Relaxed structures: R-3m Ti5Al2C3(0001) on Fm-3m HfN(100)

6 cells of Ti5Al2C3(0001) on 5 of HfN(100), with [1-210] along [011]; the film is strained by +4.3% and +0.3% in the plane and −1.1% along its normal. The learned potential PET-MAD placed the film on the substrate, for up to three pairs of terminations. DFT then relaxed up to 6 Å on each side of the interface, with the rest of the substrate held and the rest of the film rigid, and the same atoms of each slab alone.

The interface (12 Al, 18 C, 30 Hf, 30 N and 30 Ti atoms), relaxed in r2SCAN+rVV10:
120
Lattice="3.192 0 0 0 15.9599 0 0 0 40.96" pbc="T T F"
N 0.007 0 6.785
N 0.007 3.192 6.785
N 0.007 6.384 6.785
N 0.007 9.576 6.785
N 0.007 12.768 6.785
Hf 1.601 1.596 6.987
Hf 1.601 4.788 6.987
Hf 1.601 7.98 6.987
Hf 1.601 11.172 6.987
Hf 1.601 14.364 6.987
Hf 0.002 -0.001 9.146
N 1.6 1.595 9.125
Hf 0.002 3.191 9.146
N 1.6 4.787 9.125
Hf 0.002 6.383 9.146
N 1.6 7.979 9.125
Hf 0.002 9.575 9.146
N 1.6 11.171 9.125
Hf 0.002 12.767 9.146
N 1.6 14.363 9.125
N 0 0 11.398
Hf 1.596 1.596 11.398
N 0 3.192 11.398
Hf 1.596 4.788 11.398
N 0 6.384 11.398
Hf 1.596 7.98 11.398
N 0 9.576 11.398
Hf 1.596 11.172 11.398
N 0 12.768 11.398
Hf 1.596 14.364 11.398
N 1.598 1.597 13.621
N 1.596 4.79 13.619
N 1.597 7.982 13.623
N 1.598 11.171 13.623
N 1.595 14.363 13.622
Hf 3.192 0 13.666
Hf 0.003 3.194 13.671
Hf 3.191 6.385 13.682
Hf 0.003 9.577 13.68
Hf 0 12.766 13.672
Hf 1.593 1.591 15.89
Hf 1.601 4.784 15.898
Hf 1.6 7.98 15.916
Hf 1.592 11.177 15.908
Hf 1.599 14.37 15.893
N 0 0 15.971
N 0.003 3.187 15.974
N 0.003 6.382 15.988
N 0 9.578 15.99
N 0 12.774 15.98
N 1.561 1.573 18.128
N 1.625 4.746 18.12
N 1.6 7.976 18.134
N 1.562 11.213 18.123
N 1.636 14.386 18.124
Hf 3.179 0.001 18.251
Hf 0.053 3.157 18.253
Hf 3.11 6.356 18.269
Hf 0.076 9.603 18.281
Hf 3.164 12.803 18.259
Ti 0.884 1.359 20.917
Ti 2.343 14.592 20.93
Ti 2.361 4.052 21.015
Ti 0.863 11.897 21.024
Ti 0.833 6.681 21.138
Ti 2.397 9.281 21.153
C 2.437 2.226 22.013
C 2.423 12.823 22.042
C 0.796 15.502 21.994
C 0.788 4.888 22.087
C 0.816 10.172 22.135
C 2.423 7.529 22.154
Ti 2.42 0.435 23.307
Ti 0.81 3.087 23.341
Ti 0.807 13.743 23.328
Ti 2.414 5.747 23.401
Ti 0.813 8.421 23.427
Ti 2.421 11.094 23.388
C 0.815 1.322 24.623
C 2.413 3.977 24.643
C 0.817 11.979 24.648
C 2.413 14.632 24.625
C 0.814 6.643 24.667
C 2.414 9.315 24.669
Ti 2.413 2.207 25.7
Ti 0.817 4.867 25.7
Ti 2.413 7.527 25.7
Ti 0.817 10.187 25.7
Ti 2.413 12.847 25.7
Ti 0.817 15.507 25.7
Al 2.413 0.427 27.971
Al 0.817 3.087 27.971
Al 2.413 5.747 27.971
Al 0.817 8.407 27.971
Al 2.413 11.067 27.971
Al 0.817 13.727 27.971
Ti 2.417 2.211 30.2
Ti 0.821 4.871 30.2
Ti 2.417 7.531 30.2
Ti 0.821 10.191 30.2
Ti 2.417 12.851 30.2
Ti 0.821 15.511 30.2
C 0.822 1.325 31.328
C 2.418 3.985 31.328
C 0.822 6.645 31.328
C 2.418 9.305 31.328
C 0.822 11.965 31.328
C 2.418 14.625 31.328
Ti 2.418 0.442 32.468
Ti 0.822 3.102 32.468
Ti 2.418 5.762 32.468
Ti 0.822 8.422 32.468
Ti 2.418 11.082 32.468
Ti 0.822 13.742 32.468
Al 2.423 2.238 34.672
Al 0.827 4.898 34.672
Al 2.423 7.558 34.672
Al 0.827 10.218 34.672
Al 2.423 12.878 34.672
Al 0.827 15.538 34.672

The strained slab of R-3m Ti5Al2C3(0001) alone (12 Al, 18 C and 30 Ti atoms), relaxed in r2SCAN+rVV10:
60
Lattice="3.192 0 0 0 15.9599 0 0 0 26.88" pbc="T T F"
Ti 0.149 1.571 6.62
Ti 1.745 4.231 6.62
Ti 0.149 6.891 6.62
Ti 1.745 9.551 6.62
Ti 0.149 12.211 6.62
Ti 1.745 14.871 6.62
C 1.745 2.445 7.597
C 0.149 5.105 7.597
C 1.745 7.765 7.597
C 0.149 10.425 7.597
C 1.745 13.085 7.597
C 0.149 15.745 7.597
Ti 1.745 0.674 8.928
Ti 0.149 3.334 8.928
Ti 1.745 5.994 8.928
Ti 0.149 8.654 8.928
Ti 1.745 11.314 8.928
Ti 0.149 13.974 8.928
C 0.149 1.563 10.196
C 1.745 4.223 10.196
C 0.149 6.883 10.196
C 1.745 9.543 10.196
C 0.149 12.203 10.196
C 1.745 14.863 10.196
Ti 1.745 2.443 11.249
Ti 0.149 5.103 11.249
Ti 1.745 7.763 11.249
Ti 0.149 10.423 11.249
Ti 1.745 13.083 11.249
Ti 0.149 15.743 11.249
Al 1.746 0.663 13.519
Al 0.15 3.323 13.519
Al 1.746 5.983 13.519
Al 0.15 8.643 13.519
Al 1.746 11.303 13.519
Al 0.15 13.963 13.519
Ti 1.75 2.447 15.749
Ti 0.154 5.107 15.749
Ti 1.75 7.767 15.749
Ti 0.154 10.427 15.749
Ti 1.75 13.087 15.749
Ti 0.154 15.747 15.749
C 0.155 1.561 16.877
C 1.751 4.221 16.877
C 0.155 6.881 16.877
C 1.751 9.541 16.877
C 0.155 12.201 16.877
C 1.751 14.861 16.877
Ti 1.75 0.678 18.017
Ti 0.154 3.338 18.017
Ti 1.75 5.998 18.017
Ti 0.154 8.658 18.017
Ti 1.75 11.318 18.017
Ti 0.154 13.978 18.017
Al 1.756 2.474 20.221
Al 0.16 5.134 20.221
Al 1.756 7.794 20.221
Al 0.16 10.454 20.221
Al 1.756 13.114 20.221
Al 0.16 15.774 20.221

The interface (12 Al, 18 C, 30 Hf, 30 N and 30 Ti atoms), relaxed in r2SCAN+rVV10:
120
Lattice="3.192 0 0 0 15.9599 0 0 0 40.96" pbc="T T F"
N 0.007 0 6.611
N 0.007 3.192 6.611
N 0.007 6.384 6.611
N 0.007 9.576 6.611
N 0.007 12.768 6.611
Hf 1.601 1.596 6.812
Hf 1.601 4.788 6.812
Hf 1.601 7.98 6.812
Hf 1.601 11.172 6.812
Hf 1.601 14.364 6.812
Hf 0.002 -0.001 8.972
N 1.6 1.595 8.951
Hf 0.002 3.191 8.972
N 1.6 4.787 8.951
Hf 0.002 6.383 8.972
N 1.6 7.979 8.951
Hf 0.002 9.575 8.972
N 1.6 11.171 8.951
Hf 0.002 12.767 8.972
N 1.6 14.363 8.951
N 0 0 11.224
Hf 1.596 1.596 11.224
N 0 3.192 11.224
Hf 1.596 4.788 11.224
N 0 6.384 11.224
Hf 1.596 7.98 11.224
N 0 9.576 11.224
Hf 1.596 11.172 11.224
N 0 12.768 11.224
Hf 1.596 14.364 11.224
N 1.596 1.599 13.443
N 1.596 11.169 13.442
N 1.596 14.367 13.437
Hf 0 3.203 13.515
N 1.596 4.792 13.458
Hf 0 6.383 13.523
N 1.596 7.986 13.451
Hf 0 9.576 13.474
Hf 0 12.772 13.5
Hf 0 15.956 13.496
Hf 1.596 1.606 15.726
Hf 1.596 4.785 15.734
Hf 1.596 7.994 15.741
Hf 1.596 11.156 15.726
Hf 1.596 14.386 15.709
N 0 0.014 15.82
N 0 3.192 15.839
N 0 6.395 15.824
N 0 9.574 15.793
N 0 12.766 15.79
N 1.596 1.607 17.881
N 1.596 7.976 17.892
N 1.596 11.2 17.857
N 1.596 14.338 17.921
Hf 0 12.772 18.011
Hf 0 3.146 18.123
N 1.596 4.78 18.087
Hf 0 6.417 18.066
Hf 0 0.041 18.165
Hf 0.001 9.577 18.311
Al 1.597 4.828 20.487
Al 1.598 15.22 20.744
Al 0.002 1.676 20.752
Al 0.002 7.318 20.803
Al 1.598 9.85 20.821
Al 0.002 12.278 20.868
Ti 0.003 3.704 22.876
Ti 1.599 1.009 22.992
Ti 1.598 6.376 22.981
Ti 0.002 9.018 23.048
Ti 0.003 14.314 22.979
Ti 1.598 11.636 23.069
C 1.599 2.819 24.041
C 0.003 0.14 24.124
C 0.003 5.454 24.076
C 1.599 13.443 24.132
C 1.599 8.112 24.158
C 0.003 10.775 24.195
Ti 0.003 1.943 25.204
Ti 1.599 4.567 25.195
Ti 1.599 15.224 25.247
Ti 0.003 7.212 25.256
Ti 1.599 9.882 25.298
Ti 0.003 12.573 25.276
Al 1.599 1.065 27.499
Al 0.003 3.725 27.499
Al 1.599 6.385 27.499
Al 0.003 9.045 27.499
Al 1.599 11.705 27.499
Al 0.003 14.365 27.499
Ti 0.003 1.944 29.77
Ti 1.599 4.604 29.77
Ti 0.003 7.264 29.77
Ti 1.599 9.924 29.77
Ti 0.003 12.584 29.77
Ti 1.599 15.244 29.77
C 0.003 0.166 30.818
C 1.599 2.825 30.818
C 0.003 5.486 30.818
C 1.599 8.146 30.818
C 0.003 10.805 30.818
C 1.599 13.465 30.818
Ti 1.599 1.052 32.077
Ti 0.003 3.712 32.077
Ti 1.599 6.372 32.077
Ti 0.003 9.032 32.077
Ti 1.599 11.692 32.077
Ti 0.003 14.352 32.077
C 0.002 1.937 33.404
C 1.598 4.597 33.404
C 0.002 7.257 33.404
C 1.598 9.917 33.404
C 0.002 12.577 33.404
C 1.598 15.237 33.404
Ti 0.002 0.151 34.358
Ti 1.598 2.811 34.358
Ti 0.002 5.471 34.358
Ti 1.598 8.131 34.358
Ti 0.002 10.791 34.358
Ti 1.598 13.451 34.358

The strained slab of R-3m Ti5Al2C3(0001) alone (12 Al, 18 C and 30 Ti atoms), relaxed in r2SCAN+rVV10:
60
Lattice="3.192 0 0 0 15.9599 0 0 0 26.88" pbc="T T F"
Al 0.009 1.897 6.664
Al 1.605 4.557 6.664
Al 0.009 7.217 6.664
Al 1.604 9.877 6.664
Al 0.009 12.537 6.664
Al 1.605 15.198 6.664
Ti 1.604 1.031 8.849
Ti 0.008 3.691 8.849
Ti 1.604 6.351 8.849
Ti 0.008 9.011 8.848
Ti 1.604 11.671 8.849
Ti 0.008 14.331 8.848
C 0.008 0.145 9.994
C 1.604 2.805 9.994
C 0.008 5.465 9.994
C 1.604 8.125 9.994
C 0.008 10.785 9.994
C 1.604 13.445 9.994
Ti 0.008 1.921 11.111
Ti 1.604 4.581 11.111
Ti 0.008 7.241 11.111
Ti 1.604 9.901 11.111
Ti 0.008 12.561 11.111
Ti 1.604 15.221 11.111
Al 1.603 1.058 13.361
Al 0.007 3.717 13.361
Al 1.603 6.378 13.361
Al 0.007 9.037 13.361
Al 1.603 11.697 13.361
Al 0.007 14.357 13.361
Ti 0.007 1.936 15.633
Ti 1.603 4.596 15.633
Ti 0.007 7.256 15.633
Ti 1.603 9.916 15.633
Ti 0.007 12.576 15.633
Ti 1.603 15.236 15.633
C 0.007 0.158 16.68
C 1.603 2.818 16.68
C 0.007 5.478 16.68
C 1.603 8.138 16.68
C 0.007 10.798 16.68
C 1.603 13.458 16.68
Ti 1.603 1.044 17.939
Ti 0.007 3.704 17.939
Ti 1.603 6.364 17.939
Ti 0.007 9.024 17.939
Ti 1.603 11.684 17.939
Ti 0.007 14.344 17.939
C 0.006 1.929 19.267
C 1.602 4.589 19.267
C 0.006 7.249 19.267
C 1.602 9.909 19.267
C 0.006 12.569 19.267
C 1.602 15.229 19.267
Ti 0.006 0.143 20.221
Ti 1.602 2.803 20.221
Ti 0.006 5.463 20.221
Ti 1.602 8.123 20.221
Ti 0.006 10.783 20.221
Ti 1.602 13.443 20.221

The interface (12 Al, 18 C, 30 Hf, 30 N and 30 Ti atoms), relaxed in r2SCAN+rVV10:
120
Lattice="3.192 0 0 0 15.9599 0 0 0 40.96" pbc="T T F"
N 0.007 0 6.582
N 0.007 3.192 6.582
N 0.007 6.384 6.582
N 0.007 9.576 6.582
N 0.007 12.768 6.582
Hf 1.601 1.596 6.783
Hf 1.601 4.788 6.783
Hf 1.601 7.98 6.783
Hf 1.601 11.172 6.783
Hf 1.601 14.364 6.783
Hf 0.002 -0.001 8.943
N 1.6 1.595 8.921
Hf 0.002 3.191 8.943
N 1.6 4.787 8.921
Hf 0.002 6.383 8.943
N 1.6 7.979 8.921
Hf 0.002 9.575 8.943
N 1.6 11.171 8.921
Hf 0.002 12.767 8.943
N 1.6 14.363 8.921
N 0 0 11.194
Hf 1.596 1.596 11.194
N 0 3.192 11.194
Hf 1.596 4.788 11.194
N 0 6.384 11.194
Hf 1.596 7.98 11.194
N 0 9.576 11.194
Hf 1.596 11.172 11.194
N 0 12.768 11.194
Hf 1.596 14.364 11.194
Hf 3.191 0.001 13.443
N 1.595 1.593 13.424
N 1.595 4.785 13.43
N 1.595 7.979 13.417
N 1.595 11.17 13.411
N 1.595 14.368 13.412
Hf 3.191 3.195 13.49
Hf 3.191 6.375 13.486
Hf 3.191 9.58 13.462
Hf 3.191 12.766 13.468
Hf 1.595 1.583 15.714
Hf 1.595 4.795 15.706
Hf 1.595 7.974 15.702
Hf 1.595 11.149 15.682
Hf 1.595 14.383 15.695
N 3.191 0.006 15.762
N 3.191 3.184 15.793
N 3.191 6.386 15.811
N 3.191 9.565 15.789
N 3.191 12.772 15.756
N 1.595 14.34 17.824
N 1.595 1.603 17.863
N 1.595 7.972 17.855
N 1.595 11.205 17.882
Hf 3.19 3.164 18.042
Hf 3.191 12.765 17.977
N 1.595 4.796 18.053
Hf 3.191 6.43 18.096
Hf 3.191 9.538 18.16
Hf 3.191 0 18.283
Al 1.593 4.764 20.488
Al 3.19 7.85 20.745
Al 1.595 10.253 20.724
Al 3.191 2.265 20.784
Al 3.19 13.239 20.83
Al 1.594 15.678 20.786
Ti 3.19 5.858 22.921
Ti 3.19 0.556 23.031
Ti 1.594 3.199 22.991
Ti 1.594 8.543 23.004
Ti 3.19 11.202 22.975
Ti 1.594 13.884 23.045
C 3.19 4.102 24.03
C 1.594 6.736 24.005
C 1.594 12.077 24.047
C 1.594 1.447 24.075
C 3.19 9.42 24.056
C 3.19 14.746 24.093
Ti 3.19 2.339 25.337
Ti 1.594 4.988 25.309
Ti 3.19 7.638 25.318
Ti 1.594 10.307 25.327
Ti 3.19 12.961 25.339
Ti 1.594 15.635 25.351
C 3.19 0.559 26.617
C 1.594 3.219 26.617
C 3.19 5.879 26.617
C 1.594 8.539 26.617
C 3.19 11.199 26.617
C 1.594 13.859 26.617
Ti 1.594 1.44 27.669
Ti 3.19 4.099 27.669
Ti 1.594 6.759 27.669
Ti 3.19 9.419 27.669
Ti 1.594 12.079 27.669
Ti 3.19 14.739 27.669
Al 3.19 2.32 29.939
Al 1.594 4.98 29.939
Al 3.19 7.64 29.939
Al 1.594 10.3 29.939
Al 3.19 12.96 29.939
Al 1.594 15.62 29.939
Ti 1.596 1.446 32.174
Ti 0 4.106 32.174
Ti 1.596 6.766 32.174
Ti 0 9.426 32.174
Ti 1.596 12.086 32.174
Ti 0 14.746 32.174
C 0 0.562 33.314
C 1.596 3.222 33.314
C 0 5.882 33.314
C 1.596 8.542 33.314
C 0 11.202 33.314
C 1.596 13.862 33.314
Ti 3.192 2.341 34.399
Ti 1.595 5.001 34.399
Ti 3.192 7.661 34.399
Ti 1.595 10.321 34.399
Ti 3.192 12.981 34.399
Ti 1.595 15.641 34.399

The strained slab of R-3m Ti5Al2C3(0001) alone (12 Al, 18 C and 30 Ti atoms), relaxed in r2SCAN+rVV10:
60
Lattice="3.192 0 0 0 15.9599 0 0 0 26.88" pbc="T T F"
Al 3.19 2.349 6.63
Al 1.594 5.009 6.63
Al 3.19 7.668 6.63
Al 1.594 10.329 6.63
Al 3.19 12.989 6.63
Al 1.594 15.649 6.63
Ti 3.189 0.552 8.835
Ti 1.593 3.212 8.835
Ti 3.189 5.872 8.835
Ti 1.593 8.532 8.835
Ti 3.189 11.192 8.835
Ti 1.593 13.852 8.835
C 1.593 1.434 9.905
C 3.189 4.094 9.905
C 1.593 6.754 9.905
C 3.189 9.414 9.905
C 1.593 12.074 9.905
C 3.189 14.734 9.905
Ti 3.189 2.322 11.176
Ti 1.593 4.982 11.176
Ti 3.189 7.642 11.176
Ti 1.593 10.302 11.176
Ti 3.189 12.962 11.176
Ti 1.593 15.622 11.176
C 3.189 0.554 12.465
C 1.593 3.214 12.465
C 3.189 5.874 12.465
C 1.593 8.534 12.465
C 3.189 11.194 12.465
C 1.593 13.854 12.465
Ti 1.592 1.435 13.517
Ti 3.188 4.094 13.517
Ti 1.592 6.754 13.517
Ti 3.188 9.414 13.517
Ti 1.592 12.074 13.517
Ti 3.188 14.734 13.517
Al 3.189 2.315 15.787
Al 1.593 4.975 15.787
Al 3.189 7.635 15.787
Al 1.593 10.294 15.787
Al 3.189 12.954 15.787
Al 1.593 15.614 15.787
Ti 1.595 1.441 18.022
Ti 3.191 4.101 18.022
Ti 1.595 6.761 18.022
Ti 3.191 9.421 18.022
Ti 1.595 12.081 18.022
Ti 3.191 14.741 18.022
C 3.191 0.557 19.163
C 1.595 3.217 19.163
C 3.191 5.877 19.163
C 1.595 8.537 19.163
C 3.191 11.197 19.163
C 1.595 13.857 19.163
Ti 3.19 2.336 20.247
Ti 1.594 4.996 20.247
Ti 3.19 7.656 20.247
Ti 1.594 10.316 20.247
Ti 3.19 12.976 20.247
Ti 1.594 15.636 20.247
